Relaxed surfaces of Ni2B (I4/mcm)

Miller indices refer to the conventional cell with roughly a = 5.0 Å, c = 4.2 Å. A slab's termination, or an adsorbate's site, needn't be the most stable one. Unless it was free, the lattice is the bulk crystal's, which may come from another functional.

A (211) slab with CH3 added as an adsorbate (B20CH3Ni40), relaxed in r2SCAN with the first 32 atoms held:
64
Lattice="3.2721 6.4343 0 -4.8713 6.4343 0 0 0 22.7671" pbc="T T F"
B -2.39 4.145 5.952
B 1.682 4.145 5.952
Ni -4.421 7.27 6.051
Ni -0.349 7.27 6.051
Ni -1.493 2.338 6.217
Ni -0.357 4.492 6.154
Ni -2.292 8.772 6.217
Ni -1.156 10.926 6.154
B 0.593 2.773 6.474
Ni -2.395 6.069 6.545
Ni 1.677 6.069 6.545
B -0.207 9.207 6.474
B -0.574 1.089 7.712
B -1.373 7.523 7.712
Ni -2.492 4.12 7.942
Ni 1.58 4.12 7.942
Ni -0.402 5.717 8.177
Ni -3.363 7.859 8.165
Ni 0.709 7.859 8.165
Ni -1.201 12.151 8.177
Ni -0.471 3.047 8.469
Ni -1.271 9.481 8.469
B -2.428 6.067 8.651
B 1.643 6.067 8.651
B 0.517 4.513 9.691
B -0.282 10.947 9.691
Ni -0.599 1.072 9.812
Ni -1.398 7.506 9.812
Ni -1.49 4.844 10.138
Ni -3.381 9.136 10.129
Ni 0.691 9.136 10.129
Ni -2.29 11.278 10.138
Ni -3.474 6.479 10.447
Ni 0.602 6.47 10.462
B -0.545 3.028 10.612
B -1.317 9.465 10.579
B -2.442 7.93 11.609
B 1.647 7.946 11.602
Ni 0.471 4.474 11.793
Ni -0.317 10.934 11.789
Ni 0.407 1.859 12.109
Ni -1.511 6.121 12.082
Ni 2.577 6.141 12.071
Ni -0.391 8.255 12.084
Ni -2.375 9.873 12.321
Ni -1.577 3.438 12.45
B -3.49 6.488 12.523
B 0.554 6.415 12.564
B -0.554 4.852 13.621
Ni -2.467 7.923 13.716
Ni 1.578 7.854 13.67
B -1.375 11.218 13.81
Ni -2.58 5.232 14.034
Ni 1.526 5.251 14.033
Ni -0.437 9.497 14.073
Ni 0.395 3.079 14.175
Ni -4.505 6.719 14.182
Ni -0.467 6.732 14.22
B -2.457 9.855 14.312
B -1.677 3.408 14.52
H 0.088 2.963 16.004
C -1.028 3.159 15.973
H -1.467 2.298 16.477
H -1.14 4.052 16.59

A (211) slab with CH3 added as an adsorbate (B20CH3Ni40), relaxed in r2SCAN with the first 32 atoms held:
64
Lattice="3.2721 6.4343 0 -4.8713 6.4343 0 0 0 22.7671" pbc="T T F"
B -2.39 4.145 5.952
B 1.682 4.145 5.952
Ni -4.421 7.27 6.051
Ni -0.349 7.27 6.051
Ni -1.493 2.338 6.217
Ni -0.357 4.492 6.154
Ni -2.292 8.772 6.217
Ni -1.156 10.926 6.154
B 0.593 2.773 6.474
Ni -2.395 6.069 6.545
Ni 1.677 6.069 6.545
B -0.207 9.207 6.474
B -0.574 1.089 7.712
B -1.373 7.523 7.712
Ni -2.492 4.12 7.942
Ni 1.58 4.12 7.942
Ni -0.402 5.717 8.177
Ni -3.363 7.859 8.165
Ni 0.709 7.859 8.165
Ni -1.201 12.151 8.177
Ni -0.471 3.047 8.469
Ni -1.271 9.481 8.469
B -2.428 6.067 8.651
B 1.643 6.067 8.651
B 0.517 4.513 9.691
B -0.282 10.947 9.691
Ni -0.599 1.072 9.812
Ni -1.398 7.506 9.812
Ni -1.49 4.844 10.138
Ni -3.381 9.136 10.129
Ni 0.691 9.136 10.129
Ni -2.29 11.278 10.138
Ni 0.599 6.474 10.45
Ni -3.471 6.478 10.456
B -0.516 3.032 10.574
B -1.341 9.465 10.599
B -2.437 7.939 11.605
B 1.634 7.924 11.607
Ni 0.482 4.494 11.795
Ni -0.33 10.923 11.786
Ni 0.405 1.847 12.105
Ni -1.499 6.116 12.085
Ni 2.583 6.127 12.08
Ni -0.402 8.268 12.082
Ni -1.572 3.44 12.327
Ni -2.386 9.877 12.426
B -3.503 6.449 12.548
B 0.585 6.473 12.531
B -0.597 4.806 13.741
Ni -2.46 7.872 13.673
Ni 1.602 7.923 13.714
B -1.381 11.224 13.737
Ni -2.571 5.234 14.042
Ni 1.474 5.277 14.009
Ni -0.401 9.506 14.077
Ni 0.341 3.07 14.164
Ni -4.527 6.718 14.206
Ni -0.442 6.734 14.194
B -1.68 3.425 14.311
B -2.422 9.851 14.495
H 0.73 3.038 16.041
C -3.043 9.714 15.981
H -2.566 8.895 16.523
H 1.942 4.202 16.557

A (211) slab with CH3 added as an adsorbate (B20CH3Ni40), relaxed in r2SCAN with the first 32 atoms held:
64
Lattice="3.2721 6.4343 0 -4.8713 6.4343 0 0 0 22.7671" pbc="T T F"
B -2.39 4.145 5.952
B 1.682 4.145 5.952
Ni -4.421 7.27 6.051
Ni -0.349 7.27 6.051
Ni -1.493 2.338 6.217
Ni -0.357 4.492 6.154
Ni -2.292 8.772 6.217
Ni -1.156 10.926 6.154
B 0.593 2.773 6.474
Ni -2.395 6.069 6.545
Ni 1.677 6.069 6.545
B -0.207 9.207 6.474
B -0.574 1.089 7.712
B -1.373 7.523 7.712
Ni -2.492 4.12 7.942
Ni 1.58 4.12 7.942
Ni -0.402 5.717 8.177
Ni -3.363 7.859 8.165
Ni 0.709 7.859 8.165
Ni -1.201 12.151 8.177
Ni -0.471 3.047 8.469
Ni -1.271 9.481 8.469
B -2.428 6.067 8.651
B 1.643 6.067 8.651
B 0.517 4.513 9.691
B -0.282 10.947 9.691
Ni -0.599 1.072 9.812
Ni -1.398 7.506 9.812
Ni -1.49 4.844 10.138
Ni -3.381 9.136 10.129
Ni 0.691 9.136 10.129
Ni -2.29 11.278 10.138
Ni -3.468 6.479 10.46
Ni 0.602 6.471 10.462
B -0.515 3.032 10.568
B -1.341 9.46 10.596
B -2.433 7.941 11.611
B 1.625 7.908 11.615
Ni 0.484 4.491 11.801
Ni -0.317 10.916 11.765
Ni 0.406 1.81 12.077
Ni -1.501 6.125 12.089
Ni 2.561 6.096 12.108
Ni -0.401 8.262 12.084
Ni -1.581 3.428 12.304
Ni -2.38 9.888 12.429
B -3.509 6.426 12.568
B 0.578 6.438 12.586
B -1.318 11.295 13.607
B -0.593 4.825 13.707
Ni -2.469 7.915 13.714
Ni 1.593 7.93 13.721
Ni 0.308 3.063 14.032
Ni -2.555 5.251 14.05
Ni 1.5 5.261 14.101
Ni -0.409 9.531 14.057
Ni -4.516 6.768 14.218
Ni -0.464 6.751 14.224
B -1.676 3.443 14.298
B -2.43 9.855 14.499
H 1.61 5.044 15.967
C -2.836 10.428 15.953
H 1.293 3.387 16.473
H -1.936 10.518 16.567
